Relaxed structures: amorphous Al36Y34Zr30 oxide

A learned potential made each cell by melting and quenching, and DFT then relaxed it at 0 K.

A cell of the glass, with its volume free (Al13O61Y13Zr11), relaxed in r2SCAN+rVV10:
98
Lattice="10.6769 0 0 0 10.6769 0 0 0 10.6769" pbc="T T T"
O 5.725 10.245 0.228
Zr 6.4 4.626 0.641
O 4.481 7.915 0.569
O 1.442 0.886 0.662
O 9.664 2.605 0.656
O 7.248 6.739 0.687
O 4.605 5.501 0.908
O 8.32 10.31 1.02
Al 8.045 8.429 1.076
O 6.041 2.782 1.258
O 4.055 0.739 1.594
O 9.752 8.013 1.581
Y 10.386 10.379 1.56
O 1.978 6.885 1.768
O 1.291 3.271 1.903
Al 5.375 10.142 2.034
Al 10.252 2.894 2.335
Y 2.787 4.868 2.272
Zr 2.406 1.487 2.435
Y 5.527 7.116 2.355
O 6.819 8.865 2.363
O 1.627 9.9 2.597
O 6.609 4.921 2.713
O 10.629 1.354 3.088
O 4.322 9.068 3.093
O 3.823 3.057 3.16
Zr 2.406 8.214 3.219
O 6.035 0.548 3.263
Al 9.794 7.718 3.36
O 9.273 3.857 3.487
Y 5.974 2.696 3.579
Al 8.011 5.153 3.761
O 3.86 6.466 3.75
O 8.401 6.804 3.753
O 9.716 9.439 3.825
O 0.585 7.038 4.026
Y 7.683 10.203 4.228
O 2.453 1.122 4.406
O 1.927 4.476 4.353
Y 0.597 10.657 4.898
Y 4.235 10.389 5.031
O 7.946 1.575 5.144
Al 0.928 5.691 5.092
O 2.177 9.073 5.075
O 7.404 4.366 5.23
O 5.035 1.961 5.462
Y 3.05 2.961 5.491
Zr 9.161 3.167 5.71
Zr 4.078 6.411 5.741
O 6.271 9.965 5.793
O 6.128 6.606 5.962
O 10.629 1.804 6.137
O 10.381 4.871 6.087
O 2.131 6.293 6.293
O 4.321 8.318 6.32
O 4.583 4.605 6.718
O 3.213 0.309 6.885
Y 6.447 1.337 7.016
O 8.387 8.739 6.981
Zr 6.596 4.996 7.152
O 0.317 10.061 7.152
Zr 6.379 8.373 7.257
Y 2.367 8.811 7.293
O 7.863 3.256 7.45
Al 10.656 1.126 7.794
O 2.514 3.229 7.786
Y 0.929 5.331 8.088
O 0.819 7.568 8.069
Al 3.144 1.433 8.205
O 7.301 6.539 8.167
Zr 9.84 8.692 8.333
O 6.264 10.207 8.324
O 4.775 2.288 8.375
O 10.428 3.01 8.518
Al 3.948 4.075 8.637
O 9.108 0.71 8.668
O 1.444 1.058 8.803
O 3.171 5.741 8.943
O 5.039 7.915 8.859
O 5.528 4.874 9.264
O 9.765 6.746 9.366
Zr 8.717 2.891 9.516
O 3.637 0.283 9.618
O 6.947 1.833 9.719
Al 8.092 6.552 9.745
O 2.579 8.836 9.704
O 8.091 8.525 9.85
Zr 7.574 10.546 9.831
Al 4.445 6.514 9.943
Al 4.396 9.211 9.997
Al 1.791 10.427 10.005
O 8.061 4.696 10.053
O 0.169 9.535 10.117
Y 1.218 2.949 10.296
O 0.989 5.076 10.275
O 3.467 3.108 10.379
Zr 4.943 1.703 10.529
Y 0.901 7.275 10.618

A cell of the glass, with its volume free (Al14O61Y12Zr11), relaxed in r2SCAN+rVV10:
98
Lattice="10.6247 0 0 0 10.6247 0 0 0 10.6247" pbc="T T T"
O 1.083 2.517 0.025
Y 10.436 0.629 0.089
O 8.382 1.563 0.093
O 4.205 3.486 0.076
Al 5.723 4.39 0.075
O 7.963 6.988 0.155
O 2.453 7.67 0.414
Y 3.35 10.055 0.359
Al 8.961 8.372 0.945
O 5.386 9.274 0.855
O 10.156 7.048 1.375
O 9.748 4.329 1.516
O 6.451 0.951 1.565
Y 6.152 7.2 1.618
O 10.17 9.614 1.601
O 6.449 4.103 1.665
O 2.433 4.702 1.897
Zr 1.198 8.197 1.864
O 7.616 8.982 1.9
Zr 0.992 3.178 1.982
Y 8.212 2.585 2.192
O 2.084 9.936 2.217
Y 4.734 2.428 2.345
O 10.215 1.493 2.385
Al 5.869 10.119 2.448
O 2.485 2.059 2.709
O 4.404 0.341 2.975
O 7.636 6.59 3.157
Al 9.916 10.337 3.27
Y 9.823 5.887 3.397
O 4.666 6.435 3.37
O 1.511 6.919 3.375
O 5.956 8.802 3.647
O 9.745 8.372 3.699
Al 7.892 8.47 3.702
O 6.71 2.331 3.9
O 0.901 4.3 3.892
Zr 2.945 5.224 3.861
O 8.204 10.452 3.916
Zr 2.553 0.42 4.044
O 4.423 3.885 3.966
O 8.731 3.974 4.036
Y 6.523 4.769 4.021
O 0.554 10.331 4.54
O 2.937 9.057 4.609
Zr 4.462 7.947 4.851
Al 7.503 1.138 4.954
Y 0.882 8.128 5.221
O 1.492 1.934 5.365
O 7.723 7.927 5.401
Al 0.912 3.578 5.458
O 9.03 1.742 5.635
O 3.074 6.493 5.624
O 10.117 6.46 5.653
O 3.65 0.795 5.839
Al 8.67 3.553 5.841
O 2.554 4.083 6.042
O 7.625 5.134 5.953
O 6.51 0.296 6.132
Al 8.497 6.585 6.301
Al 2.981 2.303 6.483
O 5.24 8.424 6.625
Y 0.113 0.608 6.71
O 10.336 3.765 6.704
Zr 7.244 9.242 6.824
O 7.301 2.979 6.983
O 1.212 9.208 7.119
Al 3.221 5.38 7.165
O 5.008 5.34 7.319
O 9.145 9.676 7.426
O 4.504 2.629 7.592
Al 5.868 3.839 7.604
Y 4.722 0.174 7.76
O 8.03 7.289 7.862
O 1.994 1.942 7.965
O 2.927 6.679 8.375
O 10.011 1.64 8.595
Y 5.161 7.377 8.611
O 2.694 4.198 8.657
Al 9.115 8.415 8.706
Zr 8.112 2.436 8.833
Zr 0.629 3.44 8.799
Zr 1.745 8.354 8.811
O 6.418 9.242 8.762
O 6.595 1.083 8.901
O 3.719 9.097 8.937
Al 3.516 2.632 9.193
O 9.251 4.111 9.224
O 6.553 3.907 9.263
O 10.461 7.465 9.251
O 3.981 1.038 9.755
O 0.804 5.136 10.009
O 1.327 9.916 10.011
O 8.781 9.483 10.111
Zr 6.955 10.518 10.429
Y 2.877 5.501 10.517
Zr 9.568 5.663 10.493
O 5.144 6.078 10.545

A cell of the glass, with its volume free (Al13O61Y13Zr11), relaxed in r2SCAN+rVV10:
98
Lattice="10.9945 0 0 0 10.9945 0 0 0 10.9945" pbc="T T T"
O 7.89 3.228 0.101
O 6.186 8.598 0.114
O 0.085 3.009 0.251
Y 6.35 4.799 0.503
Zr 4.444 7.616 0.697
Y 7.648 10.212 0.735
O 2.737 1.853 0.778
Zr 9.483 4.051 0.941
Y 0.695 1.027 1.008
Al 2.967 3.596 0.956
O 8.429 5.874 1.147
O 4.716 3.512 1.397
O 10.89 7.444 1.42
O 4.196 9.887 1.534
O 9.579 0.102 1.603
Y 4.684 1.129 1.591
O 2.698 7.613 1.887
O 1.19 10.095 1.957
O 5.512 6.483 2.075
O 2.468 4.69 2.269
Al 2.71 9.368 2.255
O 6.927 0.612 2.44
O 9.132 2.779 2.499
Zr 1.113 6.255 2.638
Al 8.619 1.155 2.656
O 10.628 4.837 2.675
O 8.073 8.849 2.797
Y 10.353 9.39 2.919
Y 7.508 6.73 2.986
O 0.502 2.019 3.24
O 6.73 4.37 3.198
Y 4.422 4.864 3.429
O 3.356 1.286 3.463
Al 10.344 3.382 3.731
O 0.345 7.637 3.94
O 3.029 9.519 4.026
O 8.995 0.344 4.164
Y 7.05 10.168 4.359
Al 3.707 0.014 4.612
O 2.298 6.305 4.556
Zr 1.857 2.172 4.703
O 8.447 6.119 4.845
O 9.037 3.259 5.024
O 5.529 5.848 4.99
O 0.259 9.977 4.958
O 0.557 3.796 5.075
Zr 7.273 4.307 5.081
O 5.324 0.191 5.151
O 3.126 3.714 5.242
Zr 1.795 8.347 5.173
O 6.436 8.298 5.741
Zr 9.997 0.139 5.93
O 2.924 0.814 5.992
O 6.11 3.035 6.11
Zr 1.787 5.116 6.091
Al 5.174 7.093 6.188
O 0.427 1.549 6.302
O 8.131 10.266 6.266
Al 9.209 6.261 6.4
O 3.586 7.945 6.365
O 10.82 5.672 6.643
Zr 4.891 1.631 6.715
O 0.946 8.342 6.939
Y 10.122 3.428 6.996
Al 7.505 8.853 7.014
O 8.193 4.958 7.178
O 8.997 7.81 7.273
O 5.513 6.152 7.669
O 2.559 5.798 7.808
Al 10.522 8.525 7.949
O 10.258 10.244 7.862
O 9.151 1.772 8.039
O 3.69 2.556 8.049
O 5.921 0.63 8.053
Y 1.889 1.253 8.148
O 0.886 3.387 8.306
Al 6.902 5.317 8.345
Y 2.53 7.922 8.397
O 6.582 8.914 8.503
O 3.311 10.564 8.488
Y 4.015 4.606 8.886
Al 9.879 0.494 9.086
O 6.166 3.947 9.186
Y 7.225 1.91 9.38
O 0.261 7.829 9.373
Zr 5.016 10.183 9.364
O 7.578 6.275 9.641
O 0.474 0.703 9.774
Al 7.186 7.935 9.838
Al 0.772 3.995 9.939
O 3.872 8.503 9.937
O 8.494 0.307 10.092
O 10.459 5.172 10.249
O 2.417 4.319 10.446
O 8.701 8.584 10.453
O 4.658 5.95 10.596
O 5.794 0.511 10.717
Zr 9.949 7.06 10.759

A cell of the glass, with its volume free (Al13O61Y13Zr11), relaxed in r2SCAN+rVV10:
98
Lattice="10.6399 0 0 0 10.6399 0 0 0 10.6399" pbc="T T T"
Y 10.232 3.565 0.08
O 1.353 9.345 0.052
O 8.161 0.123 0.182
O 5.529 10.242 0.274
O 8.815 5.418 0.379
O 9.29 8.115 0.512
O 6.007 6.672 0.581
Y 7.097 8.817 0.689
O 3.727 8.367 0.92
O 5.435 2.25 0.963
O 8.488 2.52 1.017
Al 4.156 3.425 1.15
Y 7.079 4.12 1.085
O 2.436 5.63 1.223
O 3.025 0.353 1.471
Zr 4.331 6.625 1.722
O 10.176 0.069 1.886
Al 8.597 0.955 1.853
Zr 2.039 9.073 1.942
O 2.625 3.002 1.982
O 0.074 4.428 2.226
O 5.016 4.637 2.156
Y 9.417 6.571 2.288
Y 5.26 0.501 2.386
Al 1.788 4.507 2.464
O 0.544 7.895 2.684
O 7.409 10.379 2.688
Al 2.328 1.334 2.877
O 7.896 4.898 3.095
O 3.052 7.705 3.294
O 5.482 6.945 3.404
O 9.046 1.792 3.486
O 1.72 10.311 3.51
O 6.191 2.259 3.65
O 3.8 1.287 3.827
O 8.28 7.965 3.784
O 1.081 2.114 4.01
O 2.09 5.171 4.091
Zr 6.206 5.179 4.141
Y 10.328 10.576 4.089
O 10.238 6.129 4.349
O 5.471 9.435 4.309
Y 9.884 3.831 4.425
Al 7.248 9.295 4.4
Al 7.628 1.817 4.491
Zr 1.296 7.257 4.469
Al 4.377 8.031 4.505
Al 4.778 2.273 4.849
O 4.605 3.993 4.839
O 7.937 0.202 5.302
O 10.55 8.657 5.299
Al 3.3 4.975 5.367
O 4.104 6.519 5.532
O 8.084 3.056 5.639
Al 1.529 1.886 5.691
O 7.186 5.738 5.712
O 3.24 8.816 5.704
Zr 8.847 6.986 5.777
O 5.679 1.425 6.079
O 3.173 1.986 6.242
O 7.442 8.477 6.164
O 0.711 0.408 6.292
O 0.498 3.074 6.456
O 9.534 5.11 6.473
O 1.364 6.968 6.62
Y 4.059 10.612 6.743
Al 7.05 0.646 6.797
O 2.596 4.768 6.933
Zr 0.584 9.032 7.202
Zr 3.31 7.318 7.341
Zr 7.64 4.048 7.529
O 5.52 4.228 7.54
Zr 0.563 4.91 7.632
O 9.766 7.558 7.619
Al 6.719 8.526 7.77
O 6.136 10.19 7.79
Y 10.079 1.633 7.937
O 7.861 1.68 7.936
O 5.237 7.622 7.864
O 2.544 9.196 8.088
Y 3.669 3.18 8.205
O 7.673 5.909 8.383
O 10.053 10.053 8.445
O 9.59 3.736 8.589
O 4.155 1.117 8.794
O 1.65 3.813 9.244
Y 5.57 5.759 9.175
O 3.289 6.441 9.158
O 7.559 8.298 9.274
O 0.512 5.973 9.51
Zr 9.114 6.837 9.508
O 6.852 3.653 9.589
Y 6.499 1.353 9.806
O 0.037 1.468 10.017
Al 2.281 5.323 10.067
Y 3.465 10.087 10.082
O 3.992 4.264 10.241
Zr 10.173 10.196 10.518

A cell of the glass, with its volume free (Al14O63Y12Zr12), relaxed in r2SCAN+rVV10:
101
Lattice="10.9583 0 0 0 10.9583 0 0 0 10.9583" pbc="T T T"
O 4.97 6.636 0.126
O 1.381 3.774 0.223
O 8.843 9.223 0.236
O 1.123 9.396 0.308
Y 10.302 10.823 0.58
O 4.152 3.992 0.942
O 6.551 1.367 1.066
O 2.766 1.932 1.188
Al 8.594 6.028 1.259
Zr 2.533 10.887 1.269
Y 6.327 3.528 1.426
Zr 5.617 8.137 1.471
O 10.17 6.689 1.676
O 3.971 9.555 1.718
Al 1.042 2.84 1.755
O 2.41 6.836 1.753
O 7.525 7.279 1.872
Al 8.353 8.857 1.874
O 8.1 4.568 2.017
O 0.417 1.138 2.093
O 6.82 9.642 2.129
O 10.649 3.793 2.443
Al 3.721 3.276 2.555
O 9.828 9.506 2.58
Y 0.849 5.767 2.827
O 2.093 3.634 3.079
Y 6.267 0.448 3.162
O 4.837 7.319 3.228
O 4.515 1.861 3.279
O 4.973 4.39 3.33
O 2.005 10.583 3.343
O 7.22 2.521 3.428
Zr 9.005 3.453 3.522
Y 2.992 8.537 3.504
Al 0.396 0.597 3.939
O 0.902 7.787 4.032
Al 4.504 5.873 4.135
Al 10.38 8.751 4.063
O 9.771 1.659 4.337
O 2.763 5.888 4.459
O 7.8 10.459 4.518
O 4.698 10.213 4.623
O 8.996 7.842 4.811
Y 3.392 1.01 4.946
O 1.355 1.625 5.007
O 0.184 5.326 5.001
O 10.69 10.195 5.047
O 8.371 4.517 5.086
Y 6.046 3.458 5.154
Al 7.764 8.972 5.442
Y 1.665 3.668 5.486
O 5.318 5.585 5.696
O 6.255 8.189 5.827
Zr 8.766 0.746 5.868
O 3.773 3.092 5.899
Zr 1.671 6.815 5.939
O 3.106 8.248 5.913
O 6.684 1.404 6.008
Zr 9.444 6.047 6.052
Zr 4.583 9.459 6.505
O 10.92 7.619 6.61
Al 6.161 6.692 6.794
O 8.443 9.814 6.889
O 3.548 0.208 7.041
O 10.445 0.597 7.217
O 2.061 5.246 7.169
O 7.806 6.311 7.233
Zr 10.702 9.54 7.31
O 6.217 3.617 7.536
O 8.548 2.234 7.598
Al 6.784 1.974 7.686
O 10.213 5.217 7.702
Y 4.186 4.377 7.788
O 1.161 2.699 8.04
O 5.574 8.997 8.176
O 5.232 6.386 8.276
O 1.526 9.734 8.272
Zr 2.399 0.963 8.61
Zr 10.217 1.855 8.84
Y 8.192 4.693 8.894
O 9.795 8.958 8.926
O 6.563 0.814 8.976
Zr 0.828 4.631 9.01
Y 7.617 9.711 9.217
O 3.643 2.305 9.313
Al 5.113 7.754 9.466
O 2.999 4.677 9.593
O 10.08 3.663 9.654
O 3.318 7.942 9.738
Al 2.206 9.269 9.819
O 1.084 6.437 9.935
O 0.655 0.875 9.968
O 8.862 0.902 10.205
O 3.106 10.745 10.201
O 7.127 3.337 10.299
Al 7.212 1.586 10.437
O 8.65 6.142 10.453
O 6.218 8.685 10.528
Y 10.336 7.594 10.568
Al 3.06 3.193 10.747
Zr 3.006 6.228 10.953

A cell of the glass, with its volume free (Al13O61Y13Zr11), relaxed in r2SCAN+rVV10:
98
Lattice="10.7845 0 0 0 10.7845 0 0 0 10.7845" pbc="T T T"
O 5.138 6.475 0.121
O 7.463 1.041 0.376
O 3.832 8.718 0.489
Al 8.754 7.129 0.681
O 10.215 0.121 0.766
O 2.058 2.796 0.97
O 1.331 6.089 0.957
Y 4.251 2.567 1.183
Y 9.238 1.943 1.331
Zr 6.053 5.229 1.424
O 2.132 0.028 1.506
O 10.016 7.941 1.55
O 6.478 9.241 1.517
O 4.871 0.524 1.633
Y 3.347 6.83 1.633
Al 3.678 10.011 1.638
Al 6.617 0.23 1.651
O 7.994 5.933 1.785
O 6.164 3.273 2.102
O 4.015 4.662 2.052
Al 1.711 1.623 2.188
Al 0.39 6.824 2.283
Y 0.204 9.831 2.481
O 5.61 6.748 2.822
O 1.568 8.033 2.797
O 0.144 1.54 2.908
Al 5.83 8.482 2.948
O 4.116 9.011 3.096
O 7.409 0.826 3.152
O 8.848 3.328 3.189
Al 8.681 5.074 3.199
O 2.974 2.126 3.361
O 10.176 5.986 3.472
O 2.86 6.217 3.749
Zr 3.217 4.264 3.947
Zr 6.622 2.665 3.994
O 9.775 9.449 4.232
O 1.768 10.229 4.248
O 7.278 5.138 4.287
O 6.956 8.443 4.28
Al 6.441 6.723 4.746
Zr 2.801 8.034 4.653
O 5.249 1.285 4.795
Y 10.477 2.687 4.771
O 4.875 3.861 4.85
Zr 3.294 0.559 4.992
O 1.486 4.071 5.032
Y 7.827 10.375 5.187
Y 9.718 7.425 5.255
O 4.864 6.972 5.481
O 9.532 0.956 5.634
O 1.012 8.29 5.639
O 3.878 9.507 5.723
Zr 0.197 10.328 5.838
O 1.471 1.348 5.902
O 7.228 2.831 5.897
O 9.788 4.511 5.927
O 7.68 6.694 6.144
O 2.437 6.407 6.535
Zr 7.933 4.619 6.705
O 9.205 9.12 6.672
Y 5.076 2.651 6.785
Zr 0.962 4.934 6.847
O 3.676 0.894 7.086
O 6.576 10.51 7.054
O 10.606 6.651 7.18
Al 2.104 1.9 7.494
O 2.978 3.5 7.501
Y 4.46 6.389 7.458
Zr 4.758 9.813 7.624
O 1.067 9.931 7.64
O 5.835 4.654 7.736
Zr 1.433 7.925 7.739
O 0.495 3.096 7.788
Y 8.181 7.743 8.09
O 3.409 8.287 8.233
O 8.429 3.212 8.332
O 5.939 7.951 8.285
O 8.347 5.65 8.399
Al 9.949 2.431 8.725
O 9.644 0.736 8.843
O 5.85 2.218 8.776
Y 7.36 0.777 8.972
O 1.451 5.62 8.969
O 1.853 1.458 9.198
Al 5.835 3.86 9.342
O 5.475 10.244 9.515
O 0.585 8.159 9.639
Al 8.718 4.545 9.736
Y 2.095 3.625 9.764
Y 0.606 10.523 9.789
O 4.305 3.869 10.22
Al 0.532 6.488 10.208
O 7.762 7.999 10.317
O 9.934 3.251 10.35
Zr 5.7 8.405 10.352
O 7.083 4.397 10.489
O 9.671 5.939 10.505
